Relaxed structures: F-43m ZnSe(110) on Pca21 HfO2(110)

3 cells of ZnSe(110) on 2 of HfO2(110), with [1-1-2] along [1-10]; the film is strained by +4.7% and +3.0% in the plane and −2.3% along its normal. The learned potential PET-MAD placed the film on the substrate, for up to three pairs of terminations. DFT then relaxed up to 6 Å on each side of the interface, with the rest of the substrate held and the rest of the film rigid, and the same atoms of each slab alone.

The interface (40 Hf, 80 O, 30 Se and 30 Zn atoms), relaxed in r2SCAN+rVV10:
180
Lattice="0 7.2403 0 -10.0742 0 0 0 0 50.4" pbc="T T F"
O -8.86 3.314 7.042
O -3.823 3.314 7.042
O -6.673 0.472 7.074
O -1.636 0.472 7.074
O -6.254 3.242 7.217
O -1.217 3.242 7.217
Hf -5.096 1.577 7.519
Hf -0.059 1.577 7.519
Hf -10.042 4.904 7.485
Hf -5.005 4.904 7.485
O -9.226 6.813 7.565
O -4.189 6.813 7.565
O -6.809 5.319 8.376
O -1.772 5.319 8.376
Hf -7.547 3.36 8.795
Hf -2.51 3.36 8.795
Hf -7.533 7.155 8.818
Hf -2.496 7.155 8.818
O -8.802 1.675 9.143
O -3.765 1.675 9.143
O -9.323 4.509 9.245
O -4.286 4.509 9.245
O -6.259 1.631 9.253
O -1.222 1.631 9.253
O -8.816 6.786 10.618
O -3.778 6.786 10.618
O -6.851 3.944 10.666
O -1.814 3.944 10.666
O -6.296 6.698 10.759
O -1.259 6.698 10.759
Hf -10.053 1.244 10.931
Hf -5.016 1.244 10.931
Hf -5.059 5.037 11.078
Hf -0.022 5.037 11.078
O -9.371 3.073 11.527
O -4.334 3.073 11.527
O -6.862 1.577 11.972
O -1.824 1.577 11.972
Hf -7.553 6.875 12.478
Hf -2.515 6.875 12.478
Hf -7.553 3.377 12.605
Hf -2.515 3.377 12.605
O -9.38 0.687 12.826
O -4.343 0.687 12.826
O -8.813 5.201 12.751
O -3.776 5.201 12.751
O -6.295 5.086 12.861
O -1.258 5.086 12.861
O -6.862 0.195 14.302
O -1.824 0.195 14.302
O -8.813 3.036 14.267
O -3.776 3.036 14.267
O -6.295 2.921 14.377
O -1.258 2.921 14.377
Hf -10.071 4.745 14.522
Hf -5.034 4.745 14.522
Hf -10.071 1.247 14.65
Hf -5.034 1.247 14.65
O -9.38 6.545 15.156
O -4.343 6.545 15.156
O -6.862 5.05 15.589
O -1.824 5.05 15.589
Hf -7.553 3.107 16.095
Hf -2.515 3.107 16.095
Hf -7.553 6.85 16.222
Hf -2.515 6.85 16.222
O -8.813 1.434 16.368
O -3.776 1.434 16.368
O -9.38 4.16 16.443
O -4.343 4.16 16.443
O -6.295 1.319 16.478
O -1.258 1.319 16.478
O -6.862 3.668 17.919
O -1.824 3.668 17.919
O -8.813 6.509 17.884
O -3.776 6.509 17.884
O -6.295 6.394 17.994
O -1.258 6.394 17.994
Hf -10.071 0.978 18.14
Hf -5.034 0.978 18.14
Hf -10.071 4.721 18.267
Hf -5.034 4.721 18.267
O -9.374 2.763 18.739
O -4.341 2.79 18.788
O -6.885 1.26 19.169
O -1.789 1.301 19.244
Hf -7.592 6.579 19.715
Hf -2.5 6.584 19.717
Hf -7.551 3.072 19.779
Hf -2.525 3.077 19.86
O -8.808 4.872 19.956
O -3.778 4.955 19.95
O -9.417 0.357 20.113
O -4.25 0.495 20.067
O -6.3 4.807 20.085
O -1.244 4.705 20.151
O -8.772 2.673 21.443
O -6.235 2.636 21.455
O -6.73 7.072 21.486
O -3.751 2.982 21.6
O -1.825 6.993 21.573
Hf -5.091 4.541 21.733
O -1.242 2.54 21.811
Hf -10.014 4.372 21.84
Hf -4.937 1.042 21.922
Hf -0.066 0.787 22.035
O -4.388 6.304 22.347
O -9.17 6.133 22.356
O -6.71 4.675 22.97
O -1.588 4.779 23.047
Hf -7.524 2.688 23.097
O -3.468 1.201 23.306
Hf -7.448 6.669 23.34
Hf -2.555 2.973 23.423
O -8.704 1.048 23.486
Hf -2.681 6.464 23.465
O -6.223 1.118 23.627
O -9.166 3.743 23.642
O -1.074 0.318 23.945
O -4.023 4.232 23.945
Zn -9.186 3.952 25.53
Zn -4.76 4.81 25.694
Se -7.294 5.389 25.847
Zn -1.264 0.406 25.895
Se -1.185 2.853 25.871
Se -3.766 7.024 25.98
Se -7.424 1.602 27.48
Zn -4.986 1.317 27.663
Se -0.547 6.284 27.742
Se -4.18 3.7 27.774
Zn -1.754 4.03 27.92
Zn -8.122 6.558 27.856
Zn -8.179 2.68 29.544
Se -4.045 0.205 29.648
Zn -1.548 0.332 29.639
Se -0.655 2.681 29.644
Se -7.405 5.089 29.668
Zn -4.951 5.115 29.657
Se -7.403 1.467 31.576
Zn -4.902 1.508 31.576
Se -4.045 3.88 31.576
Zn -1.544 3.922 31.576
Zn -8.26 6.335 31.576
Se -0.687 6.294 31.576
Se -4.045 0.26 33.526
Zn -1.544 0.301 33.526
Zn -8.26 2.715 33.526
Se -0.687 2.674 33.526
Se -7.403 5.087 33.526
Zn -4.902 5.128 33.526
Se -7.403 1.467 35.475
Zn -4.902 1.508 35.475
Se -4.045 3.88 35.475
Zn -1.544 3.922 35.475
Zn -8.26 6.335 35.475
Se -0.687 6.294 35.475
Se -4.045 0.26 37.425
Zn -1.544 0.301 37.425
Zn -8.26 2.715 37.425
Se -0.687 2.674 37.425
Se -7.403 5.087 37.425
Zn -4.902 5.128 37.425
Se -7.414 1.479 39.383
Zn -4.91 1.515 39.353
Se -4.056 3.892 39.383
Zn -1.552 3.929 39.353
Zn -8.268 6.342 39.353
Se -0.698 6.305 39.383
Se -4.049 0.262 41.326
Se -0.691 2.675 41.326
Se -7.407 5.089 41.326
Zn -1.551 0.306 41.382
Zn -8.267 2.72 41.382
Zn -4.909 5.133 41.382
Zn -5.14 1.864 42.767
Zn -1.782 4.278 42.767
Zn -8.498 6.691 42.767
Se -7.456 1.547 43.36
Se -4.098 3.96 43.36
Se -0.74 6.373 43.36

The strained slab of F-43m ZnSe(110) alone (30 Se and 30 Zn atoms), relaxed in r2SCAN+rVV10:
60
Lattice="0 7.2403 0 -10.0742 0 0 0 0 30.72" pbc="T T F"
Se -4.08 0.319 6.504
Se -0.723 2.731 6.502
Se -7.439 5.146 6.504
Zn -1.768 0.639 7.101
Zn -8.482 3.054 7.099
Zn -5.126 5.467 7.099
Se -7.388 1.451 8.54
Zn -4.89 1.499 8.48
Se -4.031 3.864 8.54
Zn -1.532 3.911 8.48
Zn -8.247 6.326 8.481
Se -0.671 6.276 8.541
Se -4.037 0.258 10.477
Zn -1.53 0.297 10.508
Zn -8.247 2.711 10.508
Se -0.679 2.671 10.478
Se -7.394 5.083 10.478
Zn -4.888 5.125 10.508
Se -7.382 1.451 12.433
Zn -4.881 1.493 12.433
Se -4.024 3.865 12.433
Zn -1.523 3.906 12.433
Zn -8.239 6.32 12.433
Se -0.666 6.278 12.433
Se -4.024 0.244 14.383
Zn -1.523 0.286 14.383
Zn -8.239 2.699 14.383
Se -0.666 2.658 14.383
Se -7.382 5.071 14.383
Zn -4.881 5.113 14.383
Se -7.382 1.451 16.333
Zn -4.881 1.493 16.333
Se -4.024 3.865 16.333
Zn -1.523 3.906 16.333
Zn -8.239 6.32 16.333
Se -0.666 6.278 16.333
Se -4.024 0.244 18.282
Zn -1.523 0.286 18.282
Zn -8.239 2.699 18.282
Se -0.666 2.658 18.282
Se -7.382 5.071 18.282
Zn -4.881 5.113 18.282
Se -7.394 1.463 20.241
Zn -4.889 1.5 20.21
Se -4.036 3.877 20.241
Zn -1.531 3.913 20.21
Zn -8.247 6.327 20.21
Se -0.678 6.29 20.241
Se -4.029 0.246 22.184
Zn -1.53 0.291 22.239
Zn -8.247 2.704 22.239
Se -0.67 2.66 22.184
Se -7.386 5.073 22.184
Zn -4.888 5.118 22.239
Zn -5.119 1.849 23.624
Zn -1.761 4.262 23.624
Zn -8.477 6.676 23.624
Se -7.436 1.531 24.218
Se -4.078 3.945 24.218
Se -0.72 6.358 24.218

The interface (40 Hf, 80 O, 30 Se and 30 Zn atoms), relaxed in r2SCAN+rVV10:
180
Lattice="0 7.2403 0 -10.0742 0 0 0 0 50.4" pbc="T T F"
O -7.279 5.448 6.55
O -2.242 5.448 6.55
Hf -7.733 3.586 7.316
Hf -2.696 3.586 7.316
O -8.729 1.646 7.437
O -6.272 1.599 7.434
O -3.692 1.646 7.437
O -1.235 1.599 7.434
Hf -7.48 7.216 7.484
Hf -2.443 7.216 7.484
O -9.501 4.338 7.595
O -4.464 4.338 7.595
O -8.838 6.777 8.937
O -3.801 6.777 8.937
O -6.934 4.017 9.021
O -1.897 4.017 9.021
Hf -10.068 1.331 9.06
Hf -5.031 1.331 9.06
O -6.289 6.713 9.091
O -1.252 6.713 9.091
Hf -10.07 5.002 9.377
Hf -5.033 5.002 9.377
O -9.409 3.06 9.898
O -4.372 3.06 9.898
O -6.886 1.602 10.253
O -1.849 1.602 10.253
Hf -7.582 6.926 10.835
Hf -2.545 6.926 10.835
Hf -7.568 3.368 10.966
Hf -2.531 3.368 10.966
O -9.385 0.696 11.143
O -4.348 0.696 11.143
O -8.808 5.207 11.089
O -3.771 5.207 11.089
O -6.296 5.075 11.191
O -1.259 5.075 11.191
O -6.862 0.195 12.639
O -1.824 0.195 12.639
O -8.813 3.036 12.604
O -3.776 3.036 12.604
O -6.295 2.921 12.714
O -1.258 2.921 12.714
Hf -10.071 4.745 12.86
Hf -5.034 4.745 12.86
Hf -10.071 1.247 12.988
Hf -5.034 1.247 12.988
O -9.38 6.545 13.494
O -4.343 6.545 13.494
O -6.862 5.05 13.926
O -1.824 5.05 13.926
Hf -7.553 3.107 14.432
Hf -2.515 3.107 14.432
Hf -7.553 6.85 14.56
Hf -2.515 6.85 14.56
O -8.813 1.434 14.706
O -3.776 1.434 14.706
O -6.295 1.319 14.816
O -1.258 1.319 14.816
O -9.38 4.16 14.781
O -4.343 4.16 14.781
O -8.813 6.509 16.221
O -3.776 6.509 16.221
O -6.862 3.668 16.257
O -1.824 3.668 16.257
O -6.295 6.394 16.331
O -1.258 6.394 16.331
Hf -10.071 0.978 16.477
Hf -5.034 0.978 16.477
Hf -10.071 4.721 16.605
Hf -5.034 4.721 16.605
O -9.38 2.778 17.111
O -4.343 2.778 17.111
O -6.862 1.283 17.543
O -1.824 1.283 17.543
Hf -7.553 6.581 18.05
Hf -2.515 6.581 18.05
Hf -7.553 3.083 18.177
Hf -2.515 3.083 18.177
O -8.813 4.907 18.323
O -3.776 4.907 18.323
O -9.38 0.393 18.398
O -4.343 0.393 18.398
O -6.295 4.792 18.433
O -1.258 4.792 18.433
O -8.828 2.746 19.829
O -3.776 2.742 19.846
O -6.291 2.612 19.933
O -1.853 7.14 19.904
O -6.88 7.152 19.865
O -1.266 2.625 19.972
Hf -5.044 4.439 20.094
Hf -0.01 4.451 20.072
Hf -5.042 0.931 20.187
Hf -0.033 0.935 20.2
O -9.422 6.248 20.724
O -4.409 6.22 20.805
O -6.906 4.75 21.087
O -1.867 4.752 21.131
Hf -7.562 2.82 21.651
Hf -2.505 2.837 21.736
Hf -7.585 6.509 21.84
O -3.74 1.08 21.917
O -8.851 1.171 21.949
Hf -2.487 6.489 21.933
O -6.334 1.021 22.044
O -9.407 3.879 22.014
O -1.266 1.058 22.133
O -4.41 3.742 22.067
Hf -4.975 0.442 23.426
O -6.986 3.463 23.417
O -8.835 6.313 23.428
O -1.776 3.473 23.474
O -6.278 6.092 23.493
O -3.775 6.067 23.544
Hf -10.017 0.664 23.628
O -1.189 6.207 23.556
Hf -0.078 4.426 23.747
Hf -5.279 4.307 23.773
O -4.794 2.099 24.441
O -9.478 2.503 24.589
Se -2.304 1.094 26.127
Zn -8.482 3.198 26.13
Se -9.415 5.644 26.321
Zn -4.704 1.78 26.373
Se -6.053 3.833 26.444
Zn -1.633 6.168 26.781
Se -5.837 0.086 28.005
Zn -1.61 2.233 28.148
Zn -8.329 7.066 28.126
Se -9.218 2.155 28.208
Se -2.634 4.597 28.252
Zn -5.099 4.982 28.316
Se -2.538 1.056 30.117
Zn -5.051 1.155 30.092
Zn -8.377 3.512 30.101
Se -5.902 3.53 30.149
Se -9.223 5.874 30.102
Zn -1.66 5.934 30.122
Se -9.242 2.285 32.055
Zn -1.669 2.327 32.055
Zn -5.027 4.74 32.055
Se -2.526 4.699 32.055
Se -5.884 7.112 32.055
Zn -8.385 7.154 32.055
Zn -5.027 1.12 34.004
Se -2.526 1.079 34.004
Zn -8.385 3.534 34.004
Se -5.884 3.492 34.004
Se -9.242 5.906 34.004
Zn -1.669 5.947 34.004
Se -9.242 2.285 35.954
Zn -1.669 2.327 35.954
Zn -5.027 4.74 35.954
Se -2.526 4.699 35.954
Se -5.884 7.112 35.954
Zn -8.385 7.154 35.954
Zn -5.027 1.12 37.904
Se -2.526 1.079 37.904
Zn -8.385 3.534 37.904
Se -5.884 3.492 37.904
Se -9.242 5.906 37.904
Zn -1.669 5.947 37.904
Zn -1.661 2.334 39.831
Zn -5.019 4.747 39.831
Zn -8.377 7.161 39.831
Se -9.231 2.297 39.862
Se -2.514 4.711 39.862
Se -5.873 7.124 39.862
Se -2.522 1.08 41.805
Se -5.88 3.494 41.805
Se -9.238 5.907 41.805
Zn -5.02 1.125 41.861
Zn -8.378 3.538 41.861
Zn -1.662 5.952 41.861
Zn -8.147 0.269 43.246
Zn -1.431 2.683 43.246
Zn -4.789 5.096 43.246
Se -9.189 2.365 43.839
Se -2.473 4.779 43.839
Se -5.83 7.192 43.839
